Relaxed crystal structures

Na2SiS3 (Cmc21), relaxed in r2SCAN:
{"group": "Cmc2_1", "cell": {"a": 12.929, "b": 7.644, "c": 5.795}, "sites": [["Na", "8b", 0.1629, 0.1555, 0], ["Si", "4a", 0, 0.3422, 0.4434], ["S", "4a", 0, 0.3895, 0.0687], ["S", "8b", 0.1369, 0.2084, 0.5127]]}

Na6WSiS8 (I-4), relaxed in r2SCAN:
{"group": "I-4", "cell": {"a": 9.88, "c": 14.719}, "sites": [["Si", "2a", 0, 0, 0], ["W", "2b", 0, 0, 0.5], ["Si", "2c", 0, 0.5, 0.25], ["W", "2d", 0, 0.5, 0.75], ["Na", "4e", 0, 0, 0.2288], ["Na", "4f", 0, 0.5, 0.0145], ["Na", "8g", 0.2337, 0.2399, 0.0459], ["Na", "8g", 0.2491, 0.27, 0.2966], ["S", "8g", 0.1783, -0.0283, 0.0817], ["S", "8g", 0.1809, -0.026, 0.5853], ["S", "8g", 0.1756, 0.5354, 0.3312], ["S", "8g", 0.1816, 0.5211, 0.8354]]}

Na3TaS4 (P-421c), relaxed in r2SCAN:
{"group": "P-42_1c", "cell": {"a": 7.088, "c": 7.373}, "sites": [["Ta", "2a", 0, 0, 0], ["Na", "2b", 0, 0, 0.5], ["Na", "4d", 0, 0.5, 0.0872], ["S", "8e", 0.2145, 0.1563, 0.1745]]}

Na23Sb7S32 (C2), relaxed in r2SCAN:
{"group": "I2", "cell": {"a": 14.239, "b": 14.737, "c": 14.308, "beta": 88.02}, "sites": [["Sb", "2a", 0, 0.4982, 0], ["Sb", "2b", 0, 0, 0.5], ["Sb", "2b", 0, 0.5025, 0.5], ["Sb", "4c", 0.2472, 0.2505, 0.2506], ["Sb", "4c", 0.7483, 0.2497, 0.2539], ["Na", "2a", 0, 0.2369, 0], ["Na", "2b", 0, 0.2524, 0.5], ["Na", "2b", 0, 0.7475, 0.5], ["Na", "4c", 0.2576, 0, 0.2501], ["Na", "4c", 0.7394, 0.0006, 0.2606], ["Na", "4c", 0.2517, 0.0464, 0.0075], ["Na", "4c", 0.2503, 0.2908, -0.0049], ["Na", "4c", 0.2496, 0.534, 0.0009], ["Na", "4c", 0.2436, 0.7718, 0.0043], ["Na", "4c", 0.0141, 0.9587, 0.265], ["Na", "4c", -0.0009, 0.207, 0.2512], ["Na", "4c", 0.0005, 0.4548, 0.2508], ["Na", "4c", 0.004, 0.7081, 0.2337], ["S", "4c", 0.0851, 0.0838, 0.1185], ["S", "4c", -0.0043, 0.9846, 0.0703], ["S", "4c", 0.0875, 0.5789, 0.108], ["S", "4c", 0.8931, 0.407, 0.0871], ["S", "4c", 0.0836, 0.0882, 0.605], ["S", "4c", 0.8899, 0.9076, 0.5796], ["S", "4c", 0.0839, 0.5918, 0.6044], ["S", "4c", 0.8924, 0.4118, 0.5851], ["S", "4c", 0.349, 0.3434, 0.3335], ["S", "4c", 0.1407, 0.3335, 0.1635], ["S", "4c", 0.164, 0.1595, 0.3595], ["S", "4c", 0.3377, 0.1615, 0.1464], ["S", "4c", 0.8479, 0.3415, 0.3409], ["S", "4c", 0.6424, 0.3431, 0.1766], ["S", "4c", 0.6633, 0.1591, 0.3603], ["S", "4c", 0.8333, 0.1587, 0.1458]]}

Na11Sb3S16 (P1), relaxed in r2SCAN:
{"group": "P1", "cell": {"a": 10.26, "b": 10.845, "c": 10.287, "alpha": 58.94, "beta": 55.95, "gamma": 56.71}, "sites": [["Sb", "1a", 0.5, 0.5, 0.5], ["Sb", "1a", 0.256, 0.2432, 0.2604], ["Sb", "1a", 0.7436, 0.7599, 0.7574], ["Na", "1a", 0.2433, 0.7767, 0.2295], ["Na", "1a", 0.971, 0.4415, 0.057], ["Na", "1a", 0.4876, -0.0513, 0.5227], ["Na", "1a", 0.7189, 0.2197, 0.2733], ["Na", "1a", 0.1843, 0.7047, 0.8006], ["Na", "1a", 0.5166, 0.5149, -0.0677], ["Na", "1a", 0.9466, 1.0384, 0.5146], ["Na", "1a", 0.2192, 0.3117, 0.6911], ["Na", "1a", 0.6996, 0.7639, 0.2077], ["Na", "1a", 0.9273, 0.5602, 0.4734], ["Na", "1a", 0.4575, 0.0658, 0.9474], ["S", "1a", 0.0824, 0.1226, 0.0904], ["S", "1a", 0.0558, 0.7244, 0.1168], ["S", "1a", 0.0103, 0.1066, 0.948], ["S", "1a", 0.8917, 0.9535, 0.084], ["S", "1a", 0.5686, 0.6171, 0.5828], ["S", "1a", 0.5757, 0.231, 0.6023], ["S", "1a", 0.6123, 0.5591, 0.2135], ["S", "1a", 0.2076, 0.6142, 0.5764], ["S", "1a", 0.3742, 0.2857, 0.3662], ["S", "1a", 0.3518, 0.975, 0.3166], ["S", "1a", 0.3326, 0.3658, 0.9764], ["S", "1a", 0.9638, 0.3307, 0.3914], ["S", "1a", 0.8214, 0.8521, 0.8571], ["S", "1a", 0.8496, 0.4888, 0.8222], ["S", "1a", 0.8302, 0.8694, 0.4706], ["S", "1a", 0.4481, 0.8443, 0.8603]]}

Na23Sb7S31 (C2), relaxed in r2SCAN:
{"group": "C2", "cell": {"a": 19.924, "b": 14.656, "c": 14.107, "beta": 134.32}, "sites": [["Na", "2a", 0, 0, 0], ["Na", "2a", 0, 0.4983, 0], ["Na", "2b", 0, 0.9924, 0.5], ["Na", "4c", 0.0014, 0.2049, 0.2504], ["Na", "4c", 0.0006, 0.9545, 0.2552], ["Na", "4c", 0.0038, 0.4605, 0.7378], ["Na", "4c", 0.0114, 0.7162, 0.757], ["Na", "4c", 0.2349, 0.2464, 0.9824], ["Na", "4c", 0.2384, 0.2503, 0.5001], ["Na", "4c", 0.248, 0.5217, 0.7531], ["Na", "4c", 0.2479, 0.5385, 0.2529], ["Na", "4c", 0.2493, 0.783, 0.2469], ["Na", "4c", 0.2498, 0.2935, 0.245], ["Sb", "2a", 0, 0.2507, 0], ["Sb", "2a", 0, 0.7483, 0], ["Sb", "2b", 0, 0.2486, 0.5], ["Sb", "4c", 0.2473, 0.4986, 0.5027], ["Sb", "4c", 0.2477, 0.9985, 0.9965], ["S", "2b", 0, 0.7459, 0.5], ["S", "4c", 0.076, 0.8295, 0.6679], ["S", "4c", 0.0846, 0.3408, 0.191], ["S", "4c", 0.0848, 0.8383, 0.191], ["S", "4c", 0.0884, 0.3296, 0.6988], ["S", "4c", 0.1062, 0.1569, 0.5193], ["S", "4c", 0.1064, 0.1598, 0.0204], ["S", "4c", 0.1066, 0.657, 0.0219], ["S", "4c", 0.1396, 0.0819, 0.8003], ["S", "4c", 0.1399, 0.5936, 0.3182], ["S", "4c", 0.1513, 0.0913, 0.3089], ["S", "4c", 0.1545, 0.5954, 0.8185], ["S", "4c", 0.1615, 0.4104, 0.017], ["S", "4c", 0.1629, 0.4086, 0.5259], ["S", "4c", 0.1633, 0.9034, 0.0159], ["S", "4c", 0.1681, 0.9088, 0.5221]]}

Na22Sb7S31 (P1), relaxed in r2SCAN:
{"group": "P1", "cell": {"a": 12.335, "b": 12.546, "c": 12.397, "alpha": 110.06, "beta": 108.49, "gamma": 109.52}, "sites": [["Sb", "1a", 0.498, 0, 0.498], ["Sb", "1a", 0.4906, 0.4988, -0.0134], ["Sb", "1a", -0.0076, 0.497, 0.4932], ["Sb", "1a", 0.481, 0.4841, 0.4783], ["Sb", "1a", -0.0059, 0.5066, -0.0019], ["Sb", "1a", 0.5071, -0.0013, 0.9898], ["Sb", "1a", 0.986, 0.9927, 0.4906], ["Na", "1a", 0.7779, 0.5397, 0.2491], ["Na", "1a", 0.2737, 0.5272, 0.7371], ["Na", "1a", 0.2308, 0.5215, 0.2755], ["Na", "1a", 0.7127, 0.4667, 0.7256], ["Na", "1a", 0.2577, 0.9895, 0.7327], ["Na", "1a", 0.7047, -0.0504, 0.2247], ["Na", "1a", 0.0218, 0.2419, 0.2921], ["Na", "1a", -0.0578, 0.7212, 0.6982], ["Na", "1a", 0.2854, 0.2496, 0.5454], ["Na", "1a", 0.233, 0.7502, -0.0363], ["Na", "1a", 0.5324, 0.2471, 0.7853], ["Na", "1a", 0.439, 0.7234, 0.217], ["Na", "1a", 0.7797, 0.2564, 0.0237], ["Na", "1a", 0.691, 0.7539, 0.4677], ["Na", "1a", 0.2407, 0.2824, 1.0049], ["Na", "1a", 0.8373, 0.7433, 1.0836], ["Na", "1a", 0.5168, 0.2687, 0.2288], ["Na", "1a", 1.2359, 0.9915, 0.2527], ["Na", "1a", 0.7268, 0.2291, 0.4594], ["Na", "1a", 0.159, 0.7535, 0.4168], ["Na", "1a", 0.9737, 0.2585, 0.7258], ["Na", "1a", 0.4955, 0.7693, 0.7051], ["S", "1a", 0.1497, 0.1508, 0.1445], ["S", "1a", 0.9992, 0.8279, 0.9716], ["S", "1a", -0.0091, 0.989, 0.9854], ["S", "1a", 0.6898, 0.1944, 0.6695], ["S", "1a", 0.4728, 0.7995, 0.4798], ["S", "1a", 0.4809, 0.9857, 0.2981], ["S", "1a", 0.321, 0.0209, 0.519], ["S", "1a", 0.6634, 0.692, 0.1835], ["S", "1a", 0.4907, 0.319, 0.0058], ["S", "1a", 0.5048, 0.4819, 0.7987], ["S", "1a", 0.2948, 0.4988, -0.0362], ["S", "1a", 0.1678, 0.6971, 0.6766], ["S", "1a", 1.0041, 0.325, 0.5206], ["S", "1a", 0.9966, 0.4784, 0.2994], ["S", "1a", 0.7897, 0.4803, 0.4667], ["S", "1a", 0.6734, 0.6721, 0.6612], ["S", "1a", 0.0122, 0.3257, 0.9988], ["S", "1a", 0.4838, 0.2938, 0.4599], ["S", "1a", 0.1794, 0.7007, 0.1782], ["S", "1a", 0.4568, 0.4883, 0.2847], ["S", "1a", 0.799, 0.4867, 1.0009], ["S", "1a", 0.2953, 0.4757, 0.4965], ["S", "1a", -0.0199, 0.5133, 0.8085], ["S", "1a", 0.7029, 0.1638, 0.1862], ["S", "1a", -0.0278, 0.8025, 0.4943], ["S", "1a", 0.4885, 0.7978, 0.9594], ["S", "1a", 0.167, 0.1694, 0.6914], ["S", "1a", 0.5301, 0.0262, 0.8201], ["S", "1a", 0.7994, 1.0018, 0.4863], ["S", "1a", 0.323, 1.0105, 0.9955], ["S", "1a", 0.0051, 0.0062, 0.3105]]}

Na3SbS4 (C2), relaxed in LDA:
{"group": "I2", "cell": {"a": 13.822, "b": 14.061, "c": 13.857, "beta": 89.39}, "sites": [["Sb", "2a", 0, 0.5109, 0], ["Sb", "2b", 0, -0.002, 0.5], ["Sb", "2b", 0, 0.4999, 0.5], ["Sb", "4c", 0.2384, 0.247, 0.2512], ["Sb", "4c", 0.7493, 0.2472, 0.2411], ["Na", "2a", 0, 0.2667, 0], ["Na", "2b", 0, 0.2502, 0.5], ["Na", "2b", 0, 0.7498, 0.5], ["Na", "4c", 0.2547, -0.0061, 0.2636], ["Na", "4c", 0.7697, 0, 0.2663], ["Na", "4c", 0.2603, 0.0304, -0.0038], ["Na", "4c", 0.2542, 0.2847, 0.0033], ["Na", "4c", 0.2502, 0.5203, 0.0047], ["Na", "4c", 0.2472, 0.7523, -0.0005], ["Na", "4c", -0.0089, 0.2119, 0.2632], ["Na", "4c", -0.0057, 0.4706, 0.2506], ["Na", "4c", 0.0082, 0.7317, 0.2426], ["S", "4c", 0.0943, 0.5946, 0.1102], ["S", "4c", 0.8925, 0.4126, 0.0877], ["S", "4c", 0.0978, 0.0972, 0.5952], ["S", "4c", 0.8966, 0.9019, 0.5929], ["S", "4c", 0.0843, 0.5958, 0.6084], ["S", "4c", 0.8902, 0.405, 0.5863], ["S", "4c", 0.3393, 0.3479, 0.3383], ["S", "4c", 0.126, 0.3304, 0.1577], ["S", "4c", 0.1535, 0.1474, 0.3557], ["S", "4c", 0.329, 0.152, 0.1447], ["S", "4c", 0.8437, 0.3461, 0.3389], ["S", "4c", 0.6393, 0.3409, 0.1589], ["S", "4c", 0.6613, 0.1489, 0.3446], ["S", "4c", 0.8476, 0.1549, 0.1327]]}

Na22Sb7S31 (P2), relaxed in r2SCAN:
{"group": "P2", "cell": {"a": 14.265, "b": 14.622, "c": 7.094, "beta": 89.91}, "sites": [["Sb", "1a", 0, 0.504, 0], ["Sb", "1c", 0.5, 0.0015, 0], ["Sb", "1c", 0.5, 0.5, 0], ["Sb", "2e", 0.246, 0.245, 0.4963], ["Sb", "2e", 0.2492, 0.7536, 0.4944], ["Na", "1a", 0, 0.2577, 0], ["Na", "1c", 0.5, 0.2508, 0], ["Na", "1c", 0.5, 0.7512, 0], ["Na", "2e", 0.2528, -0.0019, 0.4711], ["Na", "2e", 0.2413, 0.5002, 0.4896], ["Na", "2e", 0.2586, 0.0388, -0.0141], ["Na", "2e", 0.2476, 0.2897, -0.0022], ["Na", "2e", 0.2485, 0.5363, -0.0065], ["Na", "2e", 0.2394, 0.7717, 0.0036], ["Na", "1b", 0, 0.1944, 0.5], ["Na", "1b", 0, 0.4602, 0.5], ["Na", "1b", 0, 0.7221, 0.5], ["Na", "1d", 0.5, 0.9592, 0.5], ["Na", "1d", 0.5, 0.2128, 0.5], ["Na", "1d", 0.5, 0.4624, 0.5], ["Na", "1d", 0.5, 0.7109, 0.5], ["S", "1a", 0, 0.009, 0], ["S", "2e", 0.0834, 0.0868, 0.1603], ["S", "2e", 0.0887, 0.5853, 0.22], ["S", "2e", 0.8942, 0.4111, 0.1708], ["S", "2e", 0.5818, 0.0932, 0.215], ["S", "2e", 0.3932, 0.9108, 0.1669], ["S", "2e", 0.586, 0.5895, 0.212], ["S", "2e", 0.3954, 0.408, 0.171], ["S", "2e", 0.3497, 0.338, 0.6651], ["S", "2e", 0.1371, 0.3313, 0.3274], ["S", "2e", 0.1639, 0.149, 0.7045], ["S", "2e", 0.332, 0.1579, 0.2796], ["S", "2e", 0.348, 0.8453, 0.6805], ["S", "2e", 0.1469, 0.8484, 0.3283], ["S", "2e", 0.1636, 0.6617, 0.7018], ["S", "2e", 0.3379, 0.6623, 0.2876]]}
